Relaxed structures: Pnnm PtGe2(110) on F-43m TiPtGe(110)

2 cells of PtGe2(110) on 2 of TiPtGe(110), with [001] along [001]; the film is strained by +1.0% and −0.9% in the plane and +0.1% along its normal. The learned potential PET-MAD placed the film on the substrate, for up to three pairs of terminations. DFT then relaxed up to 6 Å on each side of the interface, with the rest of the substrate held and the rest of the film rigid, and the same atoms of each slab alone.

The interface (46 Ge, 34 Pt and 22 Ti atoms), relaxed in r2SCAN+rVV10:
102
Lattice="0 5.937 0 -8.3962 0 0 0 0 48" pbc="T T F"
Ge -4.197 2.986 7.026
Ge 0.001 2.986 7.026
Ti -8.394 5.911 7.118
Ti -4.196 5.911 7.118
Pt -6.296 4.435 7.191
Pt -2.098 4.435 7.191
Ti -6.296 2.956 9.147
Ti -2.098 2.956 9.147
Ge -6.296 0.022 9.186
Ge -2.098 0.022 9.186
Pt -4.2 1.472 9.182
Pt -0.002 1.472 9.182
Ti -4.197 0.004 11.266
Ti 0.001 0.004 11.266
Ge -4.198 2.973 11.266
Ge 0 2.973 11.266
Pt -6.299 4.459 11.251
Pt -2.101 4.459 11.251
Ge -6.297 0 13.35
Ge -2.099 0 13.35
Pt -4.198 1.484 13.35
Pt 0 1.484 13.35
Ti -6.297 2.969 13.35
Ti -2.099 2.969 13.35
Ti -4.198 0 15.45
Ti 0 0 15.45
Ge -4.198 2.969 15.45
Ge 0 2.969 15.45
Pt -6.297 4.453 15.45
Pt -2.099 4.453 15.45
Ge -6.297 0 17.549
Ge -2.099 0 17.549
Pt -4.198 1.484 17.549
Pt 0 1.484 17.549
Ti -6.297 2.969 17.549
Ti -2.099 2.969 17.549
Ti -4.198 0 19.648
Ti 0 0 19.648
Ge -4.198 2.969 19.648
Ge 0 2.969 19.648
Pt -6.297 4.453 19.648
Pt -2.099 4.453 19.648
Ge -6.297 0 21.747
Ge -2.099 0 21.747
Pt -4.198 1.484 21.747
Pt 0 1.484 21.747
Ti -6.297 2.969 21.747
Ti -2.099 2.969 21.747
Ge -4.169 2.978 23.822
Ge -0.001 2.961 23.85
Pt -6.296 4.453 23.823
Ti -4.184 5.922 23.83
Ti -8.385 0.012 23.866
Pt -2.074 4.461 23.864
Ge -6.288 0.027 25.904
Pt -4.154 1.471 25.873
Ti -6.286 2.931 25.858
Ge -2.075 0.024 25.987
Pt -8.392 1.49 25.984
Ti -2.046 3.017 25.989
Ge -4.072 3.102 27.789
Pt -6.305 4.412 27.846
Ti -8.343 0.141 28.248
Ti -4.337 0.227 28.177
Ge -0.047 2.935 28.171
Pt -2.061 4.621 28.15
Ge -5.799 2.16 29.327
Ge -6.518 5.153 30.146
Ge -2.449 0.468 30.164
Ge -2.546 3.557 30.419
Pt -0.671 2.05 30.995
Pt -4.75 0.564 31.228
Pt -0.469 5.094 31.214
Pt -4.886 3.504 31.281
Ge -7.233 3.43 32.135
Ge -7.136 0.765 32.161
Ge -4.1 2.041 33.147
Ge -4.108 5.03 33.143
Ge -1.638 2.07 33.399
Ge -1.649 5.039 33.426
Ge -7.044 0.582 34.608
Ge -7.049 3.542 34.583
Pt -0.982 0.581 35.399
Pt -5.181 2.066 35.4
Pt -0.982 3.55 35.399
Pt -5.181 5.035 35.4
Ge -3.324 0.583 36.175
Ge -3.324 3.552 36.175
Ge -0.283 2.067 37.351
Ge -0.283 5.035 37.351
Ge -6.225 2.068 37.685
Ge -6.225 5.036 37.685
Ge -3.208 0.588 38.638
Ge -3.208 3.556 38.638
Pt -5.545 0.581 39.601
Pt -1.418 2.071 39.601
Pt -5.545 3.55 39.601
Pt -1.418 5.04 39.601
Ge -7.9 0.586 40.266
Ge -7.9 3.555 40.266
Ge -3.783 2.069 41.001
Ge -3.783 5.037 41.001

The strained slab of Pnnm PtGe2(110) alone (24 Ge and 12 Pt atoms), relaxed in r2SCAN+rVV10:
36
Lattice="0 5.937 0 -8.3962 0 0 0 0 25.6" pbc="T T F"
Ge -6.515 2.083 7.26
Ge -6.515 5.05 7.26
Ge -2.409 0.598 7.911
Ge -2.409 3.566 7.911
Pt -4.768 0.598 8.584
Pt -0.479 2.082 8.583
Pt -4.767 3.566 8.586
Pt -0.479 5.051 8.583
Ge -7.09 0.598 9.562
Ge -7.09 3.566 9.563
Ge -4.073 2.082 10.514
Ge -4.073 5.051 10.514
Ge -1.623 2.082 10.852
Ge -1.623 5.051 10.852
Ge -6.996 0.598 12.017
Ge -6.996 3.567 12.017
Pt -0.935 0.598 12.805
Pt -5.133 2.083 12.806
Pt -0.935 3.566 12.805
Pt -5.133 5.051 12.806
Ge -3.276 0.6 13.581
Ge -3.276 3.568 13.581
Ge -0.235 2.083 14.756
Ge -0.235 5.052 14.756
Ge -6.177 2.084 15.091
Ge -6.177 5.053 15.091
Ge -3.161 0.605 16.044
Ge -3.161 3.573 16.044
Pt -5.498 0.598 17.006
Pt -1.371 2.088 17.007
Pt -5.498 3.566 17.006
Pt -1.371 5.056 17.007
Ge -7.853 0.603 17.671
Ge -7.853 3.571 17.671
Ge -3.736 2.085 18.406
Ge -3.736 5.054 18.406
